Relaxed structures: V6MoAl

In V6MoAl, one Al atom in 4 was replaced by Ge, In or Sn. All runs used one cell of 32 atoms, in which the atoms and the lattice relaxed.

V6MoAl (Pm-3), relaxed in BEEF-vdW (VASP):
{"group": "Pm-3", "cell": {"a": 4.823}, "sites": [["Al", "1b", 0.5, 0.5, 0.5], ["Mo", "1a", 0, 0, 0], ["V", "6g", 0, 0.2483, 0.5]]}

V6MoAl (Pm-3), relaxed in r2SCAN+D3(BJ)-ATM (our DFT code):
{"group": "Pm-3", "cell": {"a": 4.78}, "sites": [["Al", "1b", 0.5, 0.5, 0.5], ["Mo", "1a", 0, 0, 0], ["V", "6g", 0, 0.2477, 0.5]]}

V6MoAl (Pm-3), relaxed in HSE06 (our DFT code):
{"group": "Pm-3", "cell": {"a": 4.771}, "sites": [["Al", "1b", 0.5, 0.5, 0.5], ["Mo", "1a", 0, 0, 0], ["V", "6g", 0, 0.248, 0.5]]}

Ge substituting for Al in V6MoAl (Pm-3), 1 in 4, relaxed in r2SCAN (our DFT code):
{"group": "Im-3", "cell": {"a": 9.583}, "sites": [["Al", "6b", 0, 0, 0.5], ["Ge", "2a", 0, 0, 0], ["Mo", "8c", 0.25, 0.25, 0.25], ["V", "24g", 0, 0.126, 0.2483], ["V", "24g", 0, 0.3737, 0.2501]]}

Ge substituting for Al in V6MoAl (Pm-3), 1 in 4, relaxed in PBEsol (our DFT code):
{"group": "Im-3", "cell": {"a": 9.519}, "sites": [["Al", "6b", 0, 0, 0.5], ["Ge", "2a", 0, 0, 0], ["Mo", "8c", 0.25, 0.25, 0.25], ["V", "24g", 0, 0.1262, 0.2483], ["V", "24g", 0, 0.3737, 0.2501]]}

Ge substituting for Al in V6MoAl (Pm-3), 1 in 4, relaxed in BEEF-vdW (VASP):
{"group": "Im-3", "cell": {"a": 9.638}, "sites": [["Al", "6b", 0, 0, 0.5], ["Ge", "2a", 0, 0, 0], ["Mo", "8c", 0.25, 0.25, 0.25], ["V", "24g", 0, 0.1258, 0.2484], ["V", "24g", 0, 0.3741, 0.2501]]}

Ge substituting for Al in V6MoAl (Pm-3), 1 in 4, relaxed in r2SCAN+D3(BJ)-ATM (our DFT code):
{"group": "Im-3", "cell": {"a": 9.551}, "sites": [["Al", "6b", 0, 0, 0.5], ["Ge", "2a", 0, 0, 0], ["Mo", "8c", 0.25, 0.25, 0.25], ["V", "24g", 0, 0.126, 0.2484], ["V", "24g", 0, 0.3737, 0.2501]]}

Ge substituting for Al in V6MoAl (Pm-3), 1 in 4, relaxed in HSE06 (our DFT code):
{"group": "Im-3", "cell": {"a": 9.534}, "sites": [["Al", "6b", 0, 0, 0.5], ["Ge", "2a", 0, 0, 0], ["Mo", "8c", 0.25, 0.25, 0.25], ["V", "24g", 0, 0.126, 0.2481], ["V", "24g", 0, 0.3736, 0.25]]}

In substituting for Al in V6MoAl (Pm-3), 1 in 4, relaxed in r2SCAN (our DFT code):
{"group": "Im-3", "cell": {"a": 9.631}, "sites": [["Al", "6b", 0, 0, 0.5], ["In", "2a", 0, 0, 0], ["Mo", "8c", 0.25, 0.25, 0.25], ["V", "24g", 0, 0.129, 0.2557], ["V", "24g", 0, 0.3747, 0.2503]]}

In substituting for Al in V6MoAl (Pm-3), 1 in 4, relaxed in PBEsol (our DFT code):
{"group": "Im-3", "cell": {"a": 9.566}, "sites": [["Al", "6b", 0, 0, 0.5], ["In", "2a", 0, 0, 0], ["Mo", "8c", 0.25, 0.25, 0.25], ["V", "24g", 0, 0.1292, 0.2555], ["V", "24g", 0, 0.3744, 0.2502]]}

In substituting for Al in V6MoAl (Pm-3), 1 in 4, relaxed in BEEF-vdW (VASP):
{"group": "Im-3", "cell": {"a": 9.688}, "sites": [["Al", "6b", 0, 0, 0.5], ["In", "2a", 0, 0, 0], ["Mo", "8c", 0.25, 0.25, 0.25], ["V", "24g", 0, 0.1287, 0.2561], ["V", "24g", 0, 0.3748, 0.2503]]}

In substituting for Al in V6MoAl (Pm-3), 1 in 4, relaxed in r2SCAN+D3(BJ)-ATM (our DFT code):
{"group": "Im-3", "cell": {"a": 9.598}, "sites": [["Al", "6b", 0, 0, 0.5], ["In", "2a", 0, 0, 0], ["Mo", "8c", 0.25, 0.25, 0.25], ["V", "24g", 0, 0.1288, 0.2556], ["V", "24g", 0, 0.3747, 0.2503]]}

In substituting for Al in V6MoAl (Pm-3), 1 in 4, relaxed in HSE06 (our DFT code):
{"group": "Im-3", "cell": {"a": 9.581}, "sites": [["Al", "6b", 0, 0, 0.5], ["In", "2a", 0, 0, 0], ["Mo", "8c", 0.25, 0.25, 0.25], ["V", "24g", 0, 0.129, 0.256], ["V", "24g", 0, 0.3749, 0.2506]]}

Sn substituting for Al in V6MoAl (Pm-3), 1 in 4, relaxed in r2SCAN (our DFT code):
{"group": "Im-3", "cell": {"a": 9.632}, "sites": [["Al", "6b", 0, 0, 0.5], ["Mo", "8c", 0.25, 0.25, 0.25], ["Sn", "2a", 0, 0, 0], ["V", "24g", 0, 0.1294, 0.2549], ["V", "24g", 0, 0.3749, 0.2502]]}

Sn substituting for Al in V6MoAl (Pm-3), 1 in 4, relaxed in PBEsol (our DFT code):
{"group": "Im-3", "cell": {"a": 9.567}, "sites": [["Al", "6b", 0, 0, 0.5], ["Mo", "8c", 0.25, 0.25, 0.25], ["Sn", "2a", 0, 0, 0], ["V", "24g", 0, 0.1296, 0.2548], ["V", "24g", 0, 0.3747, 0.2502]]}

Sn substituting for Al in V6MoAl (Pm-3), 1 in 4, relaxed in BEEF-vdW (VASP):
{"group": "Im-3", "cell": {"a": 9.687}, "sites": [["Al", "6b", 0, 0, 0.5], ["Mo", "8c", 0.25, 0.25, 0.25], ["Sn", "2a", 0, 0, 0], ["V", "24g", 0, 0.1289, 0.2551], ["V", "24g", 0, 0.3751, 0.2502]]}

Sn substituting for Al in V6MoAl (Pm-3), 1 in 4, relaxed in r2SCAN+D3(BJ)-ATM (our DFT code):
{"group": "Im-3", "cell": {"a": 9.599}, "sites": [["Al", "6b", 0, 0, 0.5], ["Mo", "8c", 0.25, 0.25, 0.25], ["Sn", "2a", 0, 0, 0], ["V", "24g", 0, 0.1293, 0.2548], ["V", "24g", 0, 0.3749, 0.2502]]}

Sn substituting for Al in V6MoAl (Pm-3), 1 in 4, relaxed in HSE06 (our DFT code):
{"group": "Im-3", "cell": {"a": 9.581}, "sites": [["Al", "6b", 0, 0, 0.5], ["Mo", "8c", 0.25, 0.25, 0.25], ["Sn", "2a", 0, 0, 0], ["V", "24g", 0, 0.1295, 0.2549], ["V", "24g", 0, 0.3751, 0.2505]]}
